Relaxed structures from a DFT study of an adlayer of CH3C on Si-terminated CoSi2(111)

They can include metastable forms and reference structures, such as a clean host or a free molecule. Learned potentials proposed many of the starting structures, and made any amorphous part.

A slab (16 C, 36 Co, 24 H and 72 Si atoms), relaxed in rev-vdW-DF2 with the first 54 atoms held:
148
Lattice="11.3475 0 0 -5.6737 9.8272 0 0 0 27.5" pbc="T T F"
Si 0 2.184 6
Si 3.783 2.184 6
Si 7.565 2.184 6
Si -1.891 5.46 6
Si 1.891 5.46 6
Si 5.674 5.46 6
Si -3.782 8.735 6
Si 0 8.735 6
Si 3.783 8.735 6
Co 1.891 1.092 6.772
Co 5.674 1.092 6.772
Co 9.456 1.092 6.772
Co 0 4.368 6.772
Co 3.783 4.368 6.772
Co 7.565 4.368 6.772
Co -1.891 7.643 6.772
Co 1.891 7.643 6.772
Co 5.674 7.643 6.772
Si 0 0 7.544
Si 3.783 0 7.544
Si 7.565 0 7.544
Si -1.891 3.276 7.544
Si 1.891 3.276 7.544
Si 5.674 3.276 7.544
Si -3.783 6.552 7.544
Si 0 6.552 7.544
Si 3.783 6.552 7.544
Si 1.891 1.092 9.088
Si 5.674 1.092 9.088
Si 9.456 1.092 9.088
Si 0 4.368 9.088
Si 3.783 4.368 9.088
Si 7.565 4.368 9.088
Si -1.891 7.643 9.088
Si 1.891 7.643 9.088
Si 5.674 7.643 9.088
Co 0 0 9.861
Co 3.783 0 9.861
Co 7.565 0 9.861
Co -1.891 3.276 9.861
Co 1.891 3.276 9.861
Co 5.674 3.276 9.861
Co -3.783 6.552 9.861
Co 0 6.552 9.861
Co 3.783 6.552 9.861
Si 0 2.184 10.633
Si 3.783 2.184 10.633
Si 7.565 2.184 10.633
Si -1.891 5.46 10.633
Si 1.891 5.46 10.633
Si 5.674 5.46 10.633
Si -3.782 8.735 10.633
Si 0 8.735 10.633
Si 3.783 8.735 10.633
Si 0.008 0.001 12.181
Si -1.881 3.286 12.179
Si 1.887 3.287 12.183
Si 5.723 3.265 12.174
Si 3.809 6.549 12.154
Si -3.751 6.552 12.164
Si -0.014 6.552 12.19
Si -1.86 9.819 12.178
Si 1.898 9.813 12.177
Co 3.814 2.192 12.906
Co 5.707 5.471 12.905
Co -3.758 8.735 12.925
Co -0.014 2.192 12.977
Co 7.618 2.151 12.973
Co -1.904 5.456 12.993
Co 1.912 5.488 12.957
Co 0.006 8.732 13.029
Co 3.787 8.708 12.974
Si 1.923 1.096 13.662
Si 5.691 1.112 13.729
Si 7.529 4.334 13.749
Si 0.006 4.393 13.749
Si 3.811 4.381 13.66
Si 1.869 7.641 13.714
Si 5.732 7.631 13.708
Si 9.478 1.073 13.775
Si -1.912 7.646 13.781
Si 3.792 2.242 15.161
Si 1.883 5.412 15.25
Si -2.07 5.464 15.241
Si 5.705 5.529 15.15
Si -3.769 8.737 15.234
Si 3.984 8.744 15.199
Si 7.571 2.125 15.255
Si -0.057 2.25 15.278
Si -0.252 8.83 15.324
Co 1.879 1.167 15.92
Co 3.866 4.514 15.949
Co 5.719 1.212 16.081
Co 0.037 4.419 16.101
Co 5.728 7.667 16.103
Co 9.466 1.098 16.174
Co 7.31 4.208 16.165
Co -1.992 7.691 16.194
Co 0.592 6.933 16.375
Si 2.025 8.671 16.451
Si 0.114 0.064 16.619
Si 9.38 3.381 16.676
C 7.529 0.672 16.768
Si 1.995 3.275 16.758
Si 3.725 0.271 16.854
Si 3.83 6.417 17.109
Si 5.16 3.163 17.478
Si 6.959 6.084 17.544
Si -1.149 5.982 17.578
C 2.198 7.271 17.634
C 3.423 3.923 17.822
H 9.436 1.024 17.911
C 4.916 1.292 17.909
C 8.245 1.037 18.029
C -0.921 4.17 17.958
C -2.749 6.879 18.019
C 5.362 7.015 17.972
C 6.649 4.192 18.054
H 8.011 2.031 18.426
H 8.164 0.271 18.82
H 0.038 2.498 18.967
C 1.765 7.332 19.094
H -3.215 8.721 19.137
C -0.346 3.512 19.188
C 5.25 7.875 19.22
H 4.374 8.544 19.157
C 5.346 0.805 19.271
C 3.301 4.374 19.269
C -2.693 7.757 19.273
H 1.138 8.212 19.299
H -0.184 9.538 19.273
H 1.158 6.455 19.377
H 6.128 8.517 19.379
C 7.23 4.086 19.464
H 8.239 4.525 19.532
H 2.381 4.94 19.458
H -1.656 8.005 19.549
H 0.487 4.083 19.628
H 4.154 4.987 19.608
H 6.27 1.264 19.652
H 7.293 3.052 19.843
H 2.62 7.362 19.791
H 3.259 3.482 19.921
H 4.557 1.013 20.017
H -1.113 3.403 19.978
H -3.148 7.257 20.15
H 5.121 7.26 20.131
H 6.586 4.624 20.186

A slab (18 C, 36 Co, 27 H and 72 Si atoms), relaxed in rev-vdW-DF2 with the first 54 atoms held:
153
Lattice="11.3475 0 0 -5.6737 9.8272 0 0 0 27.5" pbc="T T F"
Si 0 2.184 6
Si 3.783 2.184 6
Si 7.565 2.184 6
Si -1.891 5.46 6
Si 1.891 5.46 6
Si 5.674 5.46 6
Si -3.782 8.735 6
Si 0 8.735 6
Si 3.783 8.735 6
Co 1.891 1.092 6.772
Co 5.674 1.092 6.772
Co 9.456 1.092 6.772
Co 0 4.368 6.772
Co 3.783 4.368 6.772
Co 7.565 4.368 6.772
Co -1.891 7.643 6.772
Co 1.891 7.643 6.772
Co 5.674 7.643 6.772
Si 0 0 7.544
Si 3.783 0 7.544
Si 7.565 0 7.544
Si -1.891 3.276 7.544
Si 1.891 3.276 7.544
Si 5.674 3.276 7.544
Si -3.783 6.552 7.544
Si 0 6.552 7.544
Si 3.783 6.552 7.544
Si 1.891 1.092 9.088
Si 5.674 1.092 9.088
Si 9.456 1.092 9.088
Si 0 4.368 9.088
Si 3.783 4.368 9.088
Si 7.565 4.368 9.088
Si -1.891 7.643 9.088
Si 1.891 7.643 9.088
Si 5.674 7.643 9.088
Co 0 0 9.861
Co 3.783 0 9.861
Co 7.565 0 9.861
Co -1.891 3.276 9.861
Co 1.891 3.276 9.861
Co 5.674 3.276 9.861
Co -3.783 6.552 9.861
Co 0 6.552 9.861
Co 3.783 6.552 9.861
Si 0 2.184 10.633
Si 3.783 2.184 10.633
Si 7.565 2.184 10.633
Si -1.891 5.46 10.633
Si 1.891 5.46 10.633
Si 5.674 5.46 10.633
Si -3.782 8.735 10.633
Si 0 8.735 10.633
Si 3.783 8.735 10.633
Si -1.836 3.276 12.148
Si 7.592 0 12.187
Si 1.947 3.3 12.162
Si 5.735 3.326 12.192
Si 3.812 6.527 12.202
Si 7.569 6.516 12.188
Si -0.023 6.566 12.172
Si -1.922 9.815 12.175
Si 5.692 9.775 12.187
Co 0.076 2.169 12.871
Co 3.85 2.21 12.896
Co 7.636 2.229 12.919
Co -0.027 8.771 12.916
Co -1.896 5.411 12.987
Co 1.865 5.494 12.957
Co -3.8 8.664 13.017
Co 3.793 8.686 13.007
Co 5.694 5.468 13.101
Si 9.516 1.088 13.632
Si 1.946 1.053 13.662
Si 5.744 1.142 13.712
Si 0.035 4.303 13.711
Si 3.733 4.373 13.753
Si -1.876 7.63 13.762
Si 1.846 7.682 13.763
Si 7.553 4.362 13.901
Si 5.658 7.641 13.879
Si 0.143 2.139 15.117
Si 3.842 2.172 15.134
Si 7.666 2.229 15.227
Si 1.762 5.44 15.217
Si -1.651 5.461 15.171
Si -0.085 8.884 15.175
Si 3.71 8.729 15.328
Si 5.484 5.451 15.387
Si -3.756 8.634 15.365
Co 2.05 1.089 15.929
Co 9.636 1.156 15.871
Co 5.823 1.215 16.053
Co 3.604 4.324 16.11
Co -1.748 7.699 16.134
Co 1.685 7.92 16.096
Co 0.033 4.241 16.156
Co 5.554 7.629 16.289
Co 6.528 3.8 16.533
Si 0.075 0.074 16.663
Si 3.857 0.046 16.776
Si 7.718 0.249 16.84
Si 3.304 6.464 16.81
C 6.615 5.953 16.945
Si -2.872 5.691 17.139
Si 0.153 6.304 17.218
Si 1.525 2.758 17.53
Si 4.752 2.817 17.495
Si 9.548 2.784 17.472
C 1.303 0.888 17.799
C 8.139 3.97 17.811
C 4.95 0.998 17.906
C 9.039 1.018 17.907
C -1.544 6.809 17.942
C 1.812 6.964 17.891
C -0.143 3.53 18.032
H 5.611 7.709 17.981
C 3.131 3.577 18.058
C 5.991 6.567 18.157
H 5.12 6.044 18.58
H -3.594 9.018 18.902
H 6.709 6.794 18.963
H 4.254 9.129 18.999
C 1.839 0.256 19.061
C 9.649 0.363 19.132
C 5.575 0.633 19.227
C 7.661 3.905 19.269
C 1.99 7.513 19.303
H 0.162 9.396 19.269
H 2.751 0.749 19.433
H 6.498 1.201 19.425
C -0.135 4.15 19.426
C 3.251 4.239 19.43
H 6.749 4.495 19.447
C -1.702 7.311 19.373
H 1.776 8.585 19.393
H 10.542 0.902 19.48
H 2.644 5.146 19.531
H -1.45 8.37 19.498
H 7.437 2.866 19.559
H -1.075 4.676 19.638
H 0.679 4.873 19.58
H 4.293 4.519 19.671
H -2.735 7.192 19.744
H 3.02 7.374 19.671
H 1.09 0.292 19.873
H 8.915 0.39 19.958
H 8.422 4.269 19.986
H 1.332 6.999 20.025
H 4.884 0.831 20.07
H -1.064 6.749 20.076
H -0.024 3.364 20.197
H 2.93 3.54 20.226

A slab (18 C, 36 Co, 27 H and 72 Si atoms), relaxed in rev-vdW-DF2 with the first 54 atoms held:
153
Lattice="11.3475 0 0 -5.6737 9.8272 0 0 0 27.5" pbc="T T F"
Si 0 2.184 6
Si 3.783 2.184 6
Si 7.565 2.184 6
Si -1.891 5.46 6
Si 1.891 5.46 6
Si 5.674 5.46 6
Si -3.782 8.735 6
Si 0 8.735 6
Si 3.783 8.735 6
Co 1.891 1.092 6.772
Co 5.674 1.092 6.772
Co 9.456 1.092 6.772
Co 0 4.368 6.772
Co 3.783 4.368 6.772
Co 7.565 4.368 6.772
Co -1.891 7.643 6.772
Co 1.891 7.643 6.772
Co 5.674 7.643 6.772
Si 0 0 7.544
Si 3.783 0 7.544
Si 7.565 0 7.544
Si -1.891 3.276 7.544
Si 1.891 3.276 7.544
Si 5.674 3.276 7.544
Si -3.783 6.552 7.544
Si 0 6.552 7.544
Si 3.783 6.552 7.544
Si 1.891 1.092 9.088
Si 5.674 1.092 9.088
Si 9.456 1.092 9.088
Si 0 4.368 9.088
Si 3.783 4.368 9.088
Si 7.565 4.368 9.088
Si -1.891 7.643 9.088
Si 1.891 7.643 9.088
Si 5.674 7.643 9.088
Co 0 0 9.861
Co 3.783 0 9.861
Co 7.565 0 9.861
Co -1.891 3.276 9.861
Co 1.891 3.276 9.861
Co 5.674 3.276 9.861
Co -3.783 6.552 9.861
Co 0 6.552 9.861
Co 3.783 6.552 9.861
Si 0 2.184 10.633
Si 3.783 2.184 10.633
Si 7.565 2.184 10.633
Si -1.891 5.46 10.633
Si 1.891 5.46 10.633
Si 5.674 5.46 10.633
Si -3.782 8.735 10.633
Si 0 8.735 10.633
Si 3.783 8.735 10.633
Si 7.6 0.009 12.185
Si -1.854 3.281 12.16
Si 1.916 3.281 12.159
Si 5.734 3.322 12.198
Si 3.838 6.541 12.195
Si 7.574 6.513 12.195
Si -0.017 6.576 12.166
Si -1.935 9.818 12.177
Si 5.69 9.783 12.189
Co 0.029 2.159 12.905
Co 3.823 2.207 12.89
Co 7.634 2.219 12.934
Co 1.894 5.49 12.899
Co -0.026 8.793 12.91
Co -1.875 5.426 12.987
Co -3.805 8.668 13.021
Co 3.811 8.7 13.01
Co 5.704 5.465 13.114
Si 1.917 1.057 13.667
Si 9.496 1.077 13.731
Si 5.716 1.155 13.697
Si 0.066 4.314 13.693
Si 3.738 4.37 13.733
Si 1.844 7.673 13.68
Si -1.871 7.643 13.756
Si 7.577 4.365 13.915
Si 5.667 7.641 13.887
Si 3.781 2.184 15.128
Si 1.831 5.518 15.148
Si 0.036 2.133 15.16
Si 7.641 2.197 15.221
Si -1.611 5.461 15.164
Si -0.092 8.918 15.179
Si 3.685 8.689 15.307
Si 5.475 5.471 15.404
Si -3.77 8.634 15.376
Co 1.998 1.093 15.933
Co 5.771 1.271 16.035
Co 1.656 7.811 15.971
Co 9.518 1.108 16.095
Co 0.159 4.316 16.07
Co 3.573 4.327 16.098
Co -1.734 7.713 16.136
Co 5.547 7.646 16.315
Co 6.649 3.859 16.459
Si 0.071 0.089 16.728
Si 3.83 0.074 16.764
Si 7.529 0.065 16.772
Si 3.346 6.481 16.79
C 6.631 5.987 16.96
Si -1.519 3.07 17.122
Si -2.855 5.777 17.132
Si 0.205 6.302 17.204
Si 4.879 2.89 17.442
Si 1.648 2.795 17.501
C 8.301 3.994 17.695
C 8.915 0.719 17.788
C 1.308 0.931 17.829
C 4.936 1.038 17.887
C -1.477 6.834 17.942
C 1.857 6.973 17.853
C 0.026 3.602 18
C 3.252 3.606 18.046
H 5.59 7.703 18.018
C 6.004 6.569 18.186
H 5.149 6.025 18.61
H 6.729 6.801 18.987
C 1.77 0.364 19.15
C 7.85 3.74 19.131
H -3.843 9.09 19.115
C 9.411 0.672 19.187
H 7.504 2.7 19.244
C 2.052 7.612 19.218
C 5.452 0.697 19.264
H 4.249 9.527 19.349
H 10.161 1.448 19.409
C -0.011 4.221 19.391
C 3.368 4.249 19.427
H 7.01 4.389 19.429
C -1.588 7.306 19.388
H 3.114 7.824 19.422
H 1.509 8.556 19.359
H -0.127 9.44 19.407
H 2.748 0.748 19.478
H 6.43 1.153 19.482
H 2.802 5.186 19.512
H -2.151 8.243 19.491
H -0.95 4.754 19.582
H 0.806 4.933 19.579
H 4.414 4.476 19.701
H 1.038 0.609 19.942
H 8.603 0.716 19.936
H 8.658 3.881 19.873
H -0.606 7.469 19.858
H 4.757 1.055 20.048
H -2.104 6.556 20.017
H 1.719 6.932 20.024
H 0.075 3.426 20.157
H 2.988 3.566 20.209

A slab (18 C, 36 Co, 27 H and 72 Si atoms), relaxed in rev-vdW-DF2 with the first 54 atoms held:
153
Lattice="11.3475 0 0 -5.6737 9.8272 0 0 0 27.5" pbc="T T F"
Si 0 2.184 6
Si 3.783 2.184 6
Si 7.565 2.184 6
Si -1.891 5.46 6
Si 1.891 5.46 6
Si 5.674 5.46 6
Si -3.782 8.735 6
Si 0 8.735 6
Si 3.783 8.735 6
Co 1.891 1.092 6.772
Co 5.674 1.092 6.772
Co 9.456 1.092 6.772
Co 0 4.368 6.772
Co 3.783 4.368 6.772
Co 7.565 4.368 6.772
Co -1.891 7.643 6.772
Co 1.891 7.643 6.772
Co 5.674 7.643 6.772
Si 0 0 7.544
Si 3.783 0 7.544
Si 7.565 0 7.544
Si -1.891 3.276 7.544
Si 1.891 3.276 7.544
Si 5.674 3.276 7.544
Si -3.783 6.552 7.544
Si 0 6.552 7.544
Si 3.783 6.552 7.544
Si 1.891 1.092 9.088
Si 5.674 1.092 9.088
Si 9.456 1.092 9.088
Si 0 4.368 9.088
Si 3.783 4.368 9.088
Si 7.565 4.368 9.088
Si -1.891 7.643 9.088
Si 1.891 7.643 9.088
Si 5.674 7.643 9.088
Co 0 0 9.861
Co 3.783 0 9.861
Co 7.565 0 9.861
Co -1.891 3.276 9.861
Co 1.891 3.276 9.861
Co 5.674 3.276 9.861
Co -3.783 6.552 9.861
Co 0 6.552 9.861
Co 3.783 6.552 9.861
Si 0 2.184 10.633
Si 3.783 2.184 10.633
Si 7.565 2.184 10.633
Si -1.891 5.46 10.633
Si 1.891 5.46 10.633
Si 5.674 5.46 10.633
Si -3.782 8.735 10.633
Si 0 8.735 10.633
Si 3.783 8.735 10.633
Si 7.601 0.022 12.183
Si -1.854 3.275 12.17
Si 1.921 3.282 12.165
Si 5.718 3.316 12.195
Si 3.844 6.514 12.198
Si 7.552 6.489 12.214
Si -0.009 6.591 12.171
Si -1.927 9.824 12.178
Si 5.693 9.771 12.19
Co 0.031 2.157 12.899
Co 3.813 2.204 12.909
Co 7.618 2.226 12.947
Co 1.891 5.494 12.896
Co -0.013 8.826 12.906
Co -1.861 5.433 12.966
Co -3.782 8.666 13
Co 3.796 8.691 12.967
Co 5.669 5.419 13.186
Si 1.907 1.046 13.649
Si 9.488 1.061 13.712
Si 5.703 1.185 13.744
Si 0.054 4.319 13.681
Si -1.854 7.63 13.73
Si 1.841 7.674 13.674
Si 3.712 4.355 13.781
Si 5.669 7.618 13.802
Si 7.591 4.382 13.876
Si 1.821 5.534 15.138
Si 0.003 2.081 15.16
Si 3.775 2.154 15.168
Si 7.665 2.165 15.235
Si -1.727 5.347 15.204
Si -0.055 8.956 15.165
Si 3.652 8.627 15.281
Si -3.767 8.57 15.351
Si 5.517 5.222 15.583
Co 1.958 1.042 15.908
Co 0.189 4.305 16.017
Co 1.599 7.766 15.982
Co 9.503 1.027 16.085
Co 5.812 1.291 16.133
Co 5.528 7.566 16.089
Co -1.665 7.67 16.051
Co 3.427 4.236 16.162
Co 7.598 4.199 16.254
Si 3.79 0.009 16.666
Si -5.628 9.785 16.705
Si 7.541 0.011 16.776
Si -1.669 3.184 16.802
Si 3.349 6.453 16.812
Si -2.942 6.181 17.049
C 6.565 6.041 17.091
Si 0.178 6.223 17.239
C 6.489 3.071 17.445
Si 1.455 2.741 17.522
Si 4.649 2.758 17.534
C 8.979 0.547 17.773
C 1.231 0.868 17.81
C 4.794 0.919 17.884
C -0.203 3.604 17.909
C 1.834 6.907 17.869
C -1.478 6.705 18.03
C 3.05 3.563 18.106
H 4.973 5.612 18.536
C 5.986 6.044 18.504
H 8.126 2.309 18.675
C 7.217 2.932 18.768
H 5.896 7.085 18.863
H -0.155 9.04 18.947
H -3.752 9.006 18.983
C 1.766 0.268 19.088
C 5.381 0.287 19.117
C 9.531 0.457 19.146
H 7.581 3.918 19.099
H 6.604 5.504 19.242
C 2.054 7.522 19.249
H 10.281 1.239 19.342
C -0.401 4.087 19.342
H 4.381 9.314 19.259
H 2.713 0.721 19.418
H 6.355 0.698 19.41
H 1.671 8.542 19.363
C 3.054 4.184 19.5
H -1.412 4.488 19.5
C -1.62 7.178 19.474
H 3.124 7.549 19.512
H 6.606 2.535 19.597
H 2.361 5.031 19.577
H -2.158 8.128 19.576
H 0.314 4.86 19.67
H 4.044 4.545 19.823
H 1.035 0.398 19.908
H 8.752 0.479 19.927
H 4.712 0.392 19.992
H -0.281 3.234 20.036
H 1.567 6.913 20.032
H -0.65 7.307 19.976
H -2.179 6.433 20.068
H 2.739 3.434 20.249

A slab (18 C, 36 Co, 27 H and 72 Si atoms), relaxed in rev-vdW-DF2 with the first 54 atoms held:
153
Lattice="11.3475 0 0 -5.6737 9.8272 0 0 0 27.5" pbc="T T F"
Si 0 2.184 6
Si 3.783 2.184 6
Si 7.565 2.184 6
Si -1.891 5.46 6
Si 1.891 5.46 6
Si 5.674 5.46 6
Si -3.782 8.735 6
Si 0 8.735 6
Si 3.783 8.735 6
Co 1.891 1.092 6.772
Co 5.674 1.092 6.772
Co 9.456 1.092 6.772
Co 0 4.368 6.772
Co 3.783 4.368 6.772
Co 7.565 4.368 6.772
Co -1.891 7.643 6.772
Co 1.891 7.643 6.772
Co 5.674 7.643 6.772
Si 0 0 7.544
Si 3.783 0 7.544
Si 7.565 0 7.544
Si -1.891 3.276 7.544
Si 1.891 3.276 7.544
Si 5.674 3.276 7.544
Si -3.783 6.552 7.544
Si 0 6.552 7.544
Si 3.783 6.552 7.544
Si 1.891 1.092 9.088
Si 5.674 1.092 9.088
Si 9.456 1.092 9.088
Si 0 4.368 9.088
Si 3.783 4.368 9.088
Si 7.565 4.368 9.088
Si -1.891 7.643 9.088
Si 1.891 7.643 9.088
Si 5.674 7.643 9.088
Co 0 0 9.861
Co 3.783 0 9.861
Co 7.565 0 9.861
Co -1.891 3.276 9.861
Co 1.891 3.276 9.861
Co 5.674 3.276 9.861
Co -3.783 6.552 9.861
Co 0 6.552 9.861
Co 3.783 6.552 9.861
Si 0 2.184 10.633
Si 3.783 2.184 10.633
Si 7.565 2.184 10.633
Si -1.891 5.46 10.633
Si 1.891 5.46 10.633
Si 5.674 5.46 10.633
Si -3.782 8.735 10.633
Si 0 8.735 10.633
Si 3.783 8.735 10.633
Si 3.772 0.007 12.18
Si -1.851 3.283 12.174
Si 1.918 3.295 12.172
Si 5.734 3.285 12.18
Si 3.827 6.529 12.188
Si 7.542 6.508 12.214
Si -0.006 6.59 12.178
Si 1.952 9.822 12.186
Si 5.692 9.779 12.196
Co 0.035 2.172 12.907
Co 3.818 2.224 12.909
Co 7.639 2.197 12.935
Co 1.893 5.498 12.908
Co 0.011 8.81 12.918
Co -1.881 5.455 12.958
Co -3.776 8.692 12.975
Co 3.818 8.675 13.001
Co 5.649 5.414 13.062
Si 9.508 1.045 13.735
Si 1.915 1.069 13.663
Si 5.712 1.167 13.717
Si 0.015 4.35 13.69
Si -1.855 7.65 13.716
Si 1.857 7.675 13.73
Si 3.716 4.38 13.805
Si 7.569 4.369 13.815
Si 5.704 7.589 13.861
Si 1.807 5.543 15.146
Si 0.005 2.109 15.171
Si 7.691 2.142 15.198
Si 3.825 2.173 15.156
Si -1.874 5.37 15.234
Si -0.008 8.928 15.193
Si 3.719 8.576 15.33
Si -3.741 8.653 15.319
Si 5.518 5.312 15.457
Co 2.005 1.09 15.934
Co 0.097 4.363 15.999
Co -1.703 7.754 16.027
Co 9.53 1.01 16.11
Co 5.824 1.272 16.074
Co 1.667 7.703 16.067
Co 3.366 4.231 16.184
Co 7.503 4.213 16.228
Co 5.719 7.583 16.247
Si 3.853 0.088 16.729
Si 0.111 0.034 16.762
Si -1.72 3.201 16.829
Si 1.867 9.824 16.791
Si -3.415 6.441 16.88
Si -0.109 6.248 17.224
Si 3.055 6.219 17.209
Si 1.456 2.874 17.482
Si 4.752 2.916 17.465
C 6.501 3.592 17.687
C 4.755 6.914 17.654
C 8.941 0.592 17.796
C 1.26 1.015 17.841
C 4.879 1.083 17.897
C -0.228 3.705 17.9
C -1.813 6.831 17.868
C 1.496 6.823 18.003
C 3.08 3.638 18.107
H 7.836 2.502 18.957
C 7.185 3.397 19.019
H 5.78 5.615 18.962
C 5.357 6.643 18.999
C 9.467 0.506 19.176
C 1.726 0.566 19.208
H 7.859 4.239 19.245
H 6.197 7.314 19.235
C 5.355 0.741 19.296
C -0.392 4.188 19.338
C -1.915 7.36 19.29
C 1.627 7.558 19.326
H -4.026 9.299 19.318
H 4.337 9.37 19.28
H 2.756 0.868 19.448
H 6.438 0.872 19.433
H 10.201 1.298 19.395
H -2.516 8.274 19.371
H 1.021 8.469 19.387
H -1.356 4.69 19.498
H 2.667 7.858 19.529
C 3.177 4.123 19.556
H -0.567 9.534 19.566
H 0.4 4.879 19.668
H -0.934 7.571 19.741
H 4.191 4.439 19.843
H 2.498 4.961 19.783
H 4.632 6.654 19.831
H 8.677 0.503 19.947
H 6.504 3.246 19.877
H -2.394 6.611 19.948
H 1.071 0.995 19.991
H -0.364 3.32 20.023
H 4.865 1.381 20.053
H 2.899 3.298 20.236
H 1.319 6.907 20.168

A slab (36 Co and 72 Si atoms), relaxed in rev-vdW-DF2 with the first 54 atoms held:
108
Lattice="11.3475 0 0 -5.6737 9.8272 0 0 0 27.5" pbc="T T F"
Si 0 2.184 6
Si 3.783 2.184 6
Si 7.565 2.184 6
Si -1.891 5.46 6
Si 1.891 5.46 6
Si 5.674 5.46 6
Si -3.782 8.735 6
Si 0 8.735 6
Si 3.783 8.735 6
Co 1.891 1.092 6.772
Co 5.674 1.092 6.772
Co 9.456 1.092 6.772
Co 0 4.368 6.772
Co 3.783 4.368 6.772
Co 7.565 4.368 6.772
Co -1.891 7.643 6.772
Co 1.891 7.643 6.772
Co 5.674 7.643 6.772
Si 0 0 7.544
Si 3.783 0 7.544
Si 7.565 0 7.544
Si -1.891 3.276 7.544
Si 1.891 3.276 7.544
Si 5.674 3.276 7.544
Si -3.783 6.552 7.544
Si 0 6.552 7.544
Si 3.783 6.552 7.544
Si 1.891 1.092 9.088
Si 5.674 1.092 9.088
Si 9.456 1.092 9.088
Si 0 4.368 9.088
Si 3.783 4.368 9.088
Si 7.565 4.368 9.088
Si -1.891 7.643 9.088
Si 1.891 7.643 9.088
Si 5.674 7.643 9.088
Co 0 0 9.861
Co 3.783 0 9.861
Co 7.565 0 9.861
Co -1.891 3.276 9.861
Co 1.891 3.276 9.861
Co 5.674 3.276 9.861
Co -3.783 6.552 9.861
Co 0 6.552 9.861
Co 3.783 6.552 9.861
Si 0 2.184 10.633
Si 3.783 2.184 10.633
Si 7.565 2.184 10.633
Si -1.891 5.46 10.633
Si 1.891 5.46 10.633
Si 5.674 5.46 10.633
Si -3.782 8.735 10.633
Si 0 8.735 10.633
Si 3.783 8.735 10.633
Si -1.854 3.254 12.194
Si 1.929 3.254 12.193
Si 5.712 3.254 12.193
Si -3.745 6.53 12.193
Si 0.037 6.53 12.193
Si 3.82 6.531 12.193
Si -5.636 9.806 12.194
Si -1.854 9.805 12.193
Si 1.929 9.806 12.195
Co 0.034 2.164 12.938
Co 3.817 2.164 12.937
Co 7.6 2.164 12.939
Co -1.857 5.44 12.938
Co 1.926 5.44 12.937
Co 5.708 5.439 12.937
Co -3.748 8.715 12.938
Co 0.034 8.715 12.938
Co 3.817 8.718 12.938
Si 1.921 1.075 13.712
Si 5.703 1.075 13.713
Si 9.486 1.076 13.714
Si 0.03 4.351 13.712
Si 3.812 4.351 13.713
Si 7.594 4.351 13.712
Si -1.862 7.627 13.713
Si 1.921 7.626 13.712
Si 5.703 7.626 13.712
Si 0.031 2.165 15.254
Si 3.814 2.166 15.255
Si 7.598 2.165 15.255
Si -1.859 5.441 15.257
Si 1.923 5.442 15.255
Si 5.705 5.442 15.255
Si -3.751 8.718 15.257
Si 0.032 8.717 15.257
Si 3.814 8.719 15.255
Co 1.921 1.075 16.015
Co 5.704 1.075 16.015
Co 9.488 1.075 16.018
Co 7.595 4.35 16.015
Co 0.03 4.35 16.014
Co 3.813 4.351 16.016
Co -1.861 7.626 16.015
Co 1.922 7.626 16.014
Co 5.703 7.627 16.014
Si -1.866 3.262 16.696
Si 1.917 3.262 16.693
Si 5.698 3.262 16.693
Si -3.759 6.537 16.694
Si 0.025 6.537 16.694
Si 3.807 6.537 16.693
Si -5.649 9.813 16.696
Si -1.867 9.814 16.694
Si 1.917 9.814 16.698
